Relaxed structures: SrMg2P2O8

In SrMg2P2O8, every P atom was replaced by As or Sb. Each began in the structure of SrMg2P2O8, and the atoms and the lattice relaxed within its symmetry.

SrMg2P2O8 (P-3), relaxed in PBEsol (VASP):
{"group": "P-3", "cell": {"a": 5.229, "c": 7.851}, "sites": [["Mg", "2d", "1/3", "2/3", 0.3036], ["O", "2d", "1/3", "2/3", 0.5442], ["O", "6g", 0.0367, 0.409, 0.8062], ["P", "2d", "1/3", "2/3", 0.7374], ["Sr", "1a", 0, 0, 0]]}

SrMg2P2O8 (P-3), relaxed in AM05 (SIESTA):
{"group": "P-3", "cell": {"a": 5.222, "c": 7.963}, "sites": [["Mg", "2d", "1/3", "2/3", 0.3091], ["O", "2d", "1/3", "2/3", 0.5492], ["O", "6g", 0.034, 0.4073, 0.8091], ["P", "2d", "1/3", "2/3", 0.7408], ["Sr", "1a", 0, 0, 0]]}

SrMg2As2O8 (P-3), relaxed in PBEsol (VASP):
{"group": "P-3", "cell": {"a": 5.437, "c": 7.976}, "sites": [["As", "2d", "1/3", "2/3", 0.7361], ["Mg", "2d", "1/3", "2/3", 0.2905], ["O", "2d", "1/3", "2/3", 0.527], ["O", "6g", 0.0214, 0.3901, 0.8122], ["Sr", "1a", 0, 0, 0]]}

SrMg2As2O8 (P-3), relaxed in HSE06 (VASP):
{"group": "P-3", "cell": {"a": 5.44, "c": 7.98}, "sites": [["As", "2d", "1/3", "2/3", 0.734], ["Mg", "2d", "1/3", "2/3", 0.2913], ["O", "2d", "1/3", "2/3", 0.5272], ["O", "6g", 0.0239, 0.3949, 0.8091], ["Sr", "1a", 0, 0, 0]]}

SrMg2As2O8 (P-3), relaxed in AM05 (SIESTA):
{"group": "P-3", "cell": {"a": 5.453, "c": 8.093}, "sites": [["As", "2d", "1/3", "2/3", 0.739], ["Mg", "2d", "1/3", "2/3", 0.2953], ["O", "2d", "1/3", "2/3", 0.5317], ["O", "6g", 0.019, 0.3897, 0.8149], ["Sr", "1a", 0, 0, 0]]}

SrMg2Sb2O8 (P-3), relaxed in AM05 (SIESTA):
{"group": "P-3", "cell": {"a": 5.724, "c": 8.093}, "sites": [["Mg", "2d", "1/3", "2/3", 0.2644], ["O", "2d", "1/3", "2/3", 0.5013], ["O", "6g", 0.0089, 0.3713, 0.8222], ["Sb", "2d", "1/3", "2/3", 0.731], ["Sr", "1a", 0, 0, 0]]}

SrMg2Sb2O8 (P-3), held on the lattice of SrMg2P2O8, relaxed in r2SCAN (VASP):
{"group": "P-3", "cell": {"a": 5.231, "c": 7.829}, "sites": [["Mg", "2d", "1/3", "2/3", 0.2362], ["O", "2d", "1/3", "2/3", 0.4707], ["O", "6g", 0.0204, 0.3521, 0.8117], ["Sb", "2d", "1/3", "2/3", 0.7021], ["Sr", "1a", 0, 0, 0]]}

SrMg2Sb2O8 (P-3), held on the lattice of SrMg2P2O8, relaxed in PBEsol (VASP):
{"group": "P-3", "cell": {"a": 5.229, "c": 7.851}, "sites": [["Mg", "2d", "1/3", "2/3", 0.2311], ["O", "2d", "1/3", "2/3", 0.4668], ["O", "6g", 0.0227, 0.3496, 0.8117], ["Sb", "2d", "1/3", "2/3", 0.6989], ["Sr", "1a", 0, 0, 0]]}

SrMg2Sb2O8 (P-3), held on the lattice of SrMg2P2O8, relaxed in HSE06 (VASP):
{"group": "P-3", "cell": {"a": 5.237, "c": 7.857}, "sites": [["Mg", "2d", "1/3", "2/3", 0.2433], ["O", "2d", "1/3", "2/3", 0.4764], ["O", "6g", 0.018, 0.3517, 0.8118], ["Sb", "2d", "1/3", "2/3", 0.7061], ["Sr", "1a", 0, 0, 0]]}

SrMg2Sb2O8 (P-3), held on the lattice of SrMg2P2O8, relaxed in AM05 (SIESTA):
{"group": "P-3", "cell": {"a": 5.222, "c": 7.963}, "sites": [["Mg", "2d", "1/3", "2/3", 0.227], ["O", "2d", "1/3", "2/3", 0.4635], ["O", "6g", 0.0257, 0.3465, 0.8102], ["Sb", "2d", "1/3", "2/3", 0.6934], ["Sr", "1a", 0, 0, 0]]}
